Relaxed structures: Pmc21 ScAlN2(100) [wurtzite (11-20)] on P63/mmc MoTe2(0001)

3 cells of ScAlN2(100) on 8 of MoTe2(0001), with [010] along [1-100]; the film is strained by +3.8% and −4.2% in the plane and +0.1% along its normal. The learned potential PET-MAD placed the film on the substrate, for up to three pairs of terminations. DFT then relaxed up to 6 Å on each side of the interface, with the rest of the substrate held and the rest of the film rigid, and the same atoms of each slab alone.

The strained slab of Pmc21 ScAlN2(100) [wurtzite (11-20)] alone (36 Al, 72 N and 36 Sc atoms), relaxed in r2SCAN+rVV10:
144
Lattice="0 6.1415 0 -14.1833 0 0 0 0 32" pbc="T T F"
Sc -13.524 1.137 6.879
Sc -8.796 1.137 6.879
Sc -4.069 1.137 6.879
Sc -11.16 5.231 6.878
Sc -6.432 5.231 6.878
Sc -1.704 5.231 6.878
N -10.94 1.112 6.999
N -6.212 1.112 6.999
N -1.484 1.112 6.999
N -13.304 5.255 6.997
N -8.576 5.255 6.997
N -3.848 5.255 6.997
Al -11.272 2.198 8.537
Al -6.544 2.198 8.537
Al -1.816 2.198 8.537
N -13.182 2.33 8.497
N -8.454 2.33 8.497
N -3.726 2.33 8.497
N -10.817 4.039 8.496
N -6.09 4.039 8.496
N -1.362 4.039 8.496
Al -13.635 4.171 8.536
Al -8.907 4.171 8.536
Al -4.18 4.171 8.536
Sc -13.528 1.18 10.186
N -10.984 1.235 10.212
Sc -8.8 1.18 10.186
N -6.256 1.235 10.212
Sc -4.073 1.18 10.186
N -1.528 1.235 10.212
N -13.348 5.136 10.21
N -8.62 5.136 10.21
N -3.893 5.136 10.21
Sc -11.164 5.191 10.185
Sc -6.436 5.191 10.185
Sc -1.709 5.191 10.185
Al -11.292 2.218 11.852
Al -6.564 2.218 11.852
Al -1.836 2.218 11.852
N -13.193 2.337 11.851
N -8.465 2.337 11.851
N -3.738 2.337 11.851
N -10.831 4.035 11.851
N -6.103 4.035 11.851
N -1.375 4.035 11.851
Al -13.656 4.154 11.85
Al -8.929 4.154 11.85
Al -4.201 4.154 11.85
Sc -13.533 1.183 13.514
N -10.999 1.234 13.515
Sc -8.806 1.183 13.514
N -6.271 1.234 13.515
Sc -4.078 1.183 13.514
N -1.543 1.234 13.515
N -13.364 5.137 13.514
N -8.636 5.137 13.514
N -3.908 5.137 13.514
Sc -11.171 5.19 13.514
Sc -6.443 5.19 13.514
Sc -1.715 5.19 13.514
Al -11.292 2.218 15.179
Al -6.564 2.218 15.179
Al -1.836 2.218 15.179
N -13.193 2.337 15.178
N -8.465 2.337 15.178
N -3.738 2.337 15.178
N -10.831 4.035 15.178
N -6.103 4.035 15.178
N -1.375 4.035 15.178
Al -13.656 4.154 15.177
Al -8.929 4.154 15.177
Al -4.201 4.154 15.177
Sc -13.533 1.183 16.841
N -10.999 1.234 16.842
Sc -8.806 1.183 16.841
N -6.271 1.234 16.842
Sc -4.078 1.183 16.841
N -1.543 1.234 16.842
N -13.364 5.137 16.841
N -8.636 5.137 16.841
N -3.908 5.137 16.841
Sc -11.171 5.19 16.841
Sc -6.443 5.19 16.841
Sc -1.715 5.19 16.841
Al -11.292 2.218 18.506
Al -6.564 2.218 18.506
Al -1.836 2.218 18.506
N -13.193 2.337 18.504
N -8.465 2.337 18.504
N -3.738 2.337 18.504
N -10.831 4.035 18.504
N -6.103 4.035 18.504
N -1.375 4.035 18.504
Al -13.656 4.154 18.504
Al -8.929 4.154 18.504
Al -4.201 4.154 18.504
Sc -13.533 1.183 20.168
N -10.999 1.234 20.169
Sc -8.806 1.183 20.168
N -6.271 1.234 20.169
Sc -4.078 1.183 20.168
N -1.543 1.234 20.169
N -13.364 5.137 20.168
N -8.636 5.137 20.168
N -3.908 5.137 20.168
Sc -11.171 5.19 20.167
Sc -6.443 5.19 20.167
Sc -1.715 5.19 20.167
Al -11.292 2.226 21.798
Al -6.565 2.226 21.798
Al -1.837 2.226 21.798
N -13.199 2.324 21.845
N -8.471 2.324 21.845
N -3.743 2.324 21.845
N -10.836 4.047 21.845
N -6.108 4.047 21.845
N -1.381 4.047 21.845
Al -13.658 4.145 21.797
Al -8.93 4.145 21.797
Al -4.202 4.145 21.797
Sc -13.533 1.151 23.533
N -10.975 1.243 23.455
Sc -8.806 1.151 23.533
N -6.247 1.243 23.455
Sc -4.078 1.151 23.533
N -1.52 1.243 23.455
N -13.34 5.126 23.455
N -8.612 5.126 23.455
N -3.884 5.126 23.455
Sc -11.17 5.218 23.533
Sc -6.443 5.218 23.533
Sc -1.715 5.218 23.533
Al -11.372 2.423 24.853
Al -6.644 2.423 24.853
Al -1.916 2.423 24.853
Al -13.737 3.946 24.852
Al -9.009 3.946 24.852
Al -4.281 3.946 24.852
N -13.139 2.284 25.151
N -8.412 2.284 25.151
N -3.684 2.284 25.151
N -10.776 4.084 25.152
N -6.048 4.084 25.152
N -1.32 4.084 25.152

The interface (36 Al, 32 Mo, 72 N, 36 Sc and 64 Te atoms), relaxed in r2SCAN+rVV10:
240
Lattice="0 6.1415 0 -14.1833 0 0 0 0 60.48" pbc="T T F"
Te -12.415 1.024 7.278
Te -8.869 1.024 7.278
Te -5.324 1.024 7.278
Te -1.778 1.024 7.278
Te -10.642 4.094 7.278
Te -7.097 4.094 7.278
Te -3.551 4.094 7.278
Te -0.005 4.094 7.278
Mo -10.644 2.048 9.068
Mo -7.099 2.048 9.068
Mo -3.553 2.048 9.068
Mo -0.007 2.048 9.068
Mo -12.417 5.119 9.068
Mo -8.871 5.119 9.068
Mo -5.326 5.119 9.068
Mo -1.78 5.119 9.068
Te -12.416 1.024 10.862
Te -8.87 1.024 10.862
Te -5.325 1.024 10.862
Te -1.779 1.024 10.862
Te -10.643 4.094 10.862
Te -7.098 4.094 10.862
Te -3.552 4.094 10.862
Te -0.006 4.094 10.862
Te -10.637 2.047 14.34
Te -7.092 2.047 14.34
Te -3.546 2.047 14.34
Te 0 2.047 14.34
Te -12.41 5.118 14.34
Te -8.865 5.118 14.34
Te -5.319 5.118 14.34
Te -1.773 5.118 14.34
Mo -12.41 1.024 16.135
Mo -8.865 1.024 16.135
Mo -5.319 1.024 16.135
Mo -1.773 1.024 16.135
Mo -10.637 4.094 16.135
Mo -7.092 4.094 16.135
Mo -3.546 4.094 16.135
Mo 0 4.094 16.135
Te -10.637 2.047 17.93
Te -7.092 2.047 17.93
Te -3.546 2.047 17.93
Te 0 2.047 17.93
Te -12.41 5.118 17.93
Te -8.865 5.118 17.93
Te -5.319 5.118 17.93
Te -1.773 5.118 17.93
Te -12.41 1.024 21.459
Te -8.865 1.024 21.459
Te -5.319 1.024 21.459
Te -1.773 1.024 21.459
Te -10.637 4.094 21.459
Te -7.092 4.094 21.459
Te -3.546 4.094 21.459
Te 0 4.094 21.459
Mo -10.637 2.047 23.255
Mo -7.092 2.047 23.255
Mo -3.546 2.047 23.255
Mo 0 2.047 23.255
Mo -12.41 5.118 23.255
Mo -8.865 5.118 23.255
Mo -5.319 5.118 23.255
Mo -1.773 5.118 23.255
Te -12.41 1.024 25.05
Te -8.865 1.024 25.05
Te -5.319 1.024 25.05
Te -1.773 1.024 25.05
Te -10.637 4.094 25.05
Te -7.092 4.094 25.05
Te -3.546 4.094 25.05
Te 0 4.094 25.05
Te -3.539 1.983 28.376
Te -5.384 5.086 28.408
Te -1.701 5.089 28.411
Te -14.113 2.017 28.533
Te -7.164 2.021 28.537
Te -12.365 5.111 28.635
Te -8.914 5.113 28.643
Te -10.641 2.04 28.696
Mo -3.54 4.07 30.1
Mo -5.303 0.992 30.21
Mo -1.78 0.991 30.217
Mo -7.063 4.068 30.322
Mo -0.026 4.063 30.316
Mo -12.444 1 30.449
Mo -8.839 1.003 30.455
Mo -10.644 4.088 30.489
Te -3.544 2.083 31.941
Te -5.197 5.086 31.978
Te -1.874 5.083 32
Te -6.948 2.026 32.113
Te -0.131 2.03 32.134
Te -10.646 2.009 32.241
Te -12.521 5.071 32.212
Te -8.767 5.067 32.206
N -3.395 1.288 34.931
N -12.887 1.407 34.927
N -0.952 5.702 34.909
N -8.404 1.321 34.976
N -10.72 5.683 34.956
N -5.925 5.763 34.956
Al -11.081 1.322 35.136
Al -8.903 5.733 35.127
Al -13.331 5.8 35.146
Al -1.609 1.207 35.196
Al -6.594 1.27 35.158
Al -4.137 5.835 35.214
Sc -3.874 2.481 36.497
Sc -6.299 4.567 36.538
Sc -1.462 4.573 36.496
N -6.082 2.399 36.569
N -1.303 2.405 36.614
Sc -13.309 2.485 36.551
Sc -8.667 2.489 36.593
Sc -10.998 4.563 36.601
N -3.683 4.646 36.579
N -8.458 4.652 36.607
N -10.792 2.41 36.663
N -13.13 4.646 36.654
N -8.261 1.314 38.249
N -3.567 1.327 38.214
N -5.91 5.724 38.225
N -1.208 5.733 38.225
N -13.016 1.306 38.251
Al -11.122 1.407 38.284
Al -6.362 1.41 38.253
Al -1.65 1.42 38.258
Al -13.483 5.638 38.274
Al -8.741 5.648 38.271
Al -3.998 5.631 38.25
N -10.632 5.748 38.261
N -10.808 2.406 39.904
N -6.081 2.406 39.904
N -1.353 2.406 39.904
Sc -13.343 2.459 39.903
Sc -8.615 2.459 39.903
Sc -3.887 2.459 39.903
N -13.171 4.645 39.905
Sc -10.978 4.593 39.904
N -8.443 4.645 39.905
Sc -6.25 4.593 39.904
N -3.715 4.645 39.905
Sc -1.522 4.593 39.904
N -13.003 1.304 41.567
N -8.275 1.304 41.567
N -3.547 1.304 41.567
Al -11.101 1.423 41.566
Al -6.373 1.423 41.566
Al -1.645 1.423 41.566
Al -13.464 5.629 41.568
Al -8.736 5.629 41.568
Al -4.008 5.629 41.568
N -10.638 5.748 41.567
N -5.91 5.748 41.567
N -1.182 5.748 41.567
N -10.808 2.406 43.23
N -6.081 2.406 43.23
N -1.353 2.406 43.23
Sc -13.343 2.459 43.23
Sc -8.615 2.459 43.23
Sc -3.887 2.459 43.23
N -13.171 4.645 43.231
Sc -10.978 4.593 43.23
N -8.443 4.645 43.231
Sc -6.25 4.593 43.23
N -3.715 4.645 43.231
Sc -1.522 4.593 43.23
N -13.003 1.304 44.894
N -8.275 1.304 44.894
N -3.547 1.304 44.894
Al -11.101 1.423 44.893
Al -6.373 1.423 44.893
Al -1.645 1.423 44.893
Al -13.464 5.629 44.895
Al -8.736 5.629 44.895
Al -4.008 5.629 44.895
N -10.638 5.748 44.894
N -5.91 5.748 44.894
N -1.182 5.748 44.894
N -10.808 2.406 46.557
N -6.081 2.406 46.557
N -1.353 2.406 46.557
Sc -13.343 2.459 46.557
Sc -8.615 2.459 46.557
Sc -3.887 2.459 46.557
N -13.171 4.645 46.558
Sc -10.978 4.593 46.557
N -8.443 4.645 46.558
Sc -6.25 4.593 46.557
N -3.715 4.645 46.558
Sc -1.522 4.593 46.557
N -13.003 1.304 48.221
N -8.275 1.304 48.221
N -3.547 1.304 48.221
Al -11.101 1.423 48.22
Al -6.373 1.423 48.22
Al -1.645 1.423 48.22
Al -13.464 5.629 48.222
Al -8.736 5.629 48.222
Al -4.008 5.629 48.222
N -10.638 5.748 48.221
N -5.91 5.748 48.221
N -1.182 5.748 48.221
N -10.8 2.406 49.859
N -6.072 2.406 49.859
N -1.344 2.406 49.859
Sc -13.329 2.46 49.883
Sc -8.602 2.46 49.883
Sc -3.874 2.46 49.883
N -13.162 4.644 49.859
Sc -10.966 4.59 49.882
N -8.434 4.644 49.859
Sc -6.239 4.59 49.882
N -3.707 4.644 49.859
Sc -1.511 4.59 49.882
N -12.995 1.312 51.585
N -8.267 1.312 51.585
N -3.539 1.312 51.585
Al -11.069 1.449 51.551
Al -6.341 1.449 51.551
Al -1.613 1.449 51.551
Al -13.433 5.598 51.551
Al -8.705 5.598 51.551
Al -3.977 5.598 51.551
N -10.63 5.734 51.585
N -5.903 5.734 51.585
N -1.175 5.734 51.585
N -10.761 2.518 53.097
N -6.033 2.518 53.097
N -1.306 2.518 53.097
N -13.126 4.526 53.095
N -8.398 4.526 53.095
N -3.67 4.526 53.095
Sc -13.302 2.498 53.223
Sc -8.575 2.498 53.223
Sc -3.847 2.498 53.223
Sc -10.937 4.545 53.221
Sc -6.209 4.545 53.221
Sc -1.481 4.545 53.221

The strained slab of Pmc21 ScAlN2(100) [wurtzite (11-20)] alone (36 Al, 72 N and 36 Sc atoms), relaxed in r2SCAN+rVV10:
144
Lattice="0 6.1415 0 -14.1833 0 0 0 0 32" pbc="T T F"
N -12.948 1.351 6.851
N -8.22 1.351 6.851
N -3.492 1.351 6.851
N -10.584 5.693 6.852
N -5.856 5.693 6.852
N -1.129 5.693 6.852
Al -11.176 1.222 7.128
Al -6.448 1.222 7.129
Al -1.72 1.222 7.129
Al -13.54 5.823 7.129
Al -8.812 5.823 7.129
Al -4.084 5.823 7.129
N -10.783 2.392 8.547
N -6.056 2.392 8.547
N -1.328 2.392 8.547
Sc -13.346 2.488 8.467
Sc -8.618 2.488 8.467
Sc -3.89 2.488 8.467
Sc -10.982 4.557 8.468
Sc -6.254 4.557 8.468
Sc -1.526 4.557 8.468
N -13.147 4.654 8.548
N -8.419 4.654 8.548
N -3.691 4.654 8.548
N -13.011 1.316 10.162
N -8.283 1.316 10.162
N -3.555 1.316 10.162
Al -11.107 1.409 10.199
Al -6.379 1.409 10.199
Al -1.651 1.409 10.199
Al -13.47 5.638 10.2
Al -8.742 5.638 10.2
Al -4.015 5.638 10.2
N -10.646 5.731 10.162
N -5.918 5.731 10.162
N -1.19 5.731 10.163
N -10.81 2.404 11.833
N -6.083 2.404 11.833
N -1.355 2.404 11.833
Sc -13.345 2.457 11.832
Sc -8.617 2.457 11.832
Sc -3.889 2.457 11.832
N -13.173 4.643 11.834
Sc -10.98 4.591 11.833
N -8.445 4.643 11.834
Sc -6.252 4.591 11.833
N -3.717 4.643 11.834
Sc -1.524 4.591 11.833
N -13.005 1.302 13.496
N -8.277 1.302 13.496
N -3.549 1.302 13.496
Al -11.103 1.421 13.495
Al -6.375 1.421 13.495
Al -1.647 1.421 13.495
Al -13.466 5.627 13.497
Al -8.738 5.627 13.497
Al -4.01 5.627 13.497
N -10.639 5.746 13.496
N -5.912 5.746 13.496
N -1.184 5.746 13.496
N -10.81 2.404 15.159
N -6.083 2.404 15.159
N -1.355 2.404 15.159
Sc -13.345 2.457 15.159
Sc -8.617 2.457 15.159
Sc -3.889 2.457 15.159
N -13.173 4.643 15.161
Sc -10.98 4.591 15.159
N -8.445 4.643 15.161
Sc -6.252 4.591 15.159
N -3.717 4.643 15.161
Sc -1.524 4.591 15.159
N -13.005 1.302 16.823
N -8.277 1.302 16.823
N -3.549 1.302 16.823
Al -11.103 1.421 16.822
Al -6.375 1.421 16.822
Al -1.647 1.421 16.822
Al -13.466 5.627 16.824
Al -8.738 5.627 16.824
Al -4.01 5.627 16.824
N -10.639 5.746 16.823
N -5.912 5.746 16.823
N -1.184 5.746 16.823
N -10.81 2.404 18.486
N -6.083 2.404 18.486
N -1.355 2.404 18.486
Sc -13.345 2.457 18.486
Sc -8.617 2.457 18.486
Sc -3.889 2.457 18.486
N -13.173 4.643 18.487
Sc -10.98 4.591 18.486
N -8.445 4.643 18.487
Sc -6.252 4.591 18.486
N -3.717 4.643 18.487
Sc -1.524 4.591 18.486
N -13.005 1.302 20.15
N -8.277 1.302 20.15
N -3.549 1.302 20.15
Al -11.103 1.421 20.149
Al -6.375 1.421 20.149
Al -1.647 1.421 20.149
N -10.639 5.746 20.15
N -5.912 5.746 20.15
N -1.184 5.746 20.15
Al -13.466 5.627 20.151
Al -8.738 5.627 20.151
Al -4.01 5.627 20.151
N -10.802 2.403 21.788
N -6.074 2.403 21.788
N -1.346 2.403 21.788
Sc -13.331 2.458 21.812
Sc -8.604 2.458 21.812
Sc -3.876 2.458 21.812
N -13.164 4.642 21.788
Sc -10.968 4.588 21.811
N -8.436 4.642 21.788
Sc -6.24 4.588 21.811
N -3.709 4.642 21.788
Sc -1.513 4.588 21.811
N -12.997 1.31 23.514
N -8.269 1.31 23.514
N -3.541 1.31 23.514
Al -11.071 1.447 23.48
Al -6.343 1.447 23.48
Al -1.615 1.447 23.48
Al -13.435 5.596 23.48
Al -8.707 5.596 23.48
Al -3.979 5.596 23.48
N -10.632 5.732 23.514
N -5.905 5.732 23.514
N -1.177 5.732 23.514
N -10.763 2.515 25.026
N -6.035 2.515 25.026
N -1.308 2.515 25.026
N -13.127 4.524 25.024
N -8.4 4.524 25.024
N -3.672 4.524 25.024
Sc -10.939 4.543 25.15
Sc -6.211 4.543 25.15
Sc -1.483 4.543 25.15
Sc -13.304 2.495 25.152
Sc -8.576 2.495 25.152
Sc -3.849 2.495 25.152
